Crystal record: Sc2CuO3S (P-6m2)

The formula and the starting structure were drawn at random, so another structure may well be more stable.

PBEsol: plane-wave DFT (Quantum ESPRESSO), gave the structure
LDA+U: plane-wave DFT (GPAW; U = 5.0 eV on Cu 3d), at the PBEsol geometry
PET-OMat-S: machine-learned potential, relaxed for itself

Computing times, on virtual CPUs of a shared server
Method | k-points | One run
PBEsol (Quantum ESPRESSO) | 14×14×4 | 1.8 min on 6 CPUs
LDA+U (GPAW) | 14×14×4 | not given
r2SCAN (VASP) | 14×14×4 | not given
PET-OMat-S | n/a | under 1 s on 1 CPU
One run is the wall time to compute the 7-atom cell from scratch, at fixed geometry with those k-points, plus any analysis of its bands, orbitals and charges, which differs between methods.

A machine-learned potential finds that this structure, once disturbed, distorts and gains at least 107 meV per atom. The density of states is a broadened average over interpolated bands, and can be 20% or more from the value at the Fermi level itself. The formation energy's elemental references include the S8 molecule.

The crystal is hexagonal (P-6m2). Its primitive cell in extended XYZ format, in Å:
7
Lattice="3.2857 0 0 -1.6429 2.8455 0 0 0 10.6956" pbc="T T T"
O 1.643 0.949 8.219
O 0 0 5.348
O 1.643 0.949 2.477
S 0 0 0
Sc 0 1.897 8.87
Sc 0 1.897 1.826
Cu 0 1.897 5.348

At 0 K, PET-OMat-S finds it unstable, with imaginary vibration at the zone centre (down to 33i cm⁻¹).

Property | Method and value
Formation energy (eV/atom) | PBEsol gives −2.199
Volume per atom (Å³) | PBEsol gives 14.29, PET-OMat-S gives 15.40
Density of states at E_F (states/eV per atom) | PBEsol gives 0.35, LDA+U gives 0.27

It has no band gap in PBEsol, and the states at the Fermi level are mainly Cu d and O p.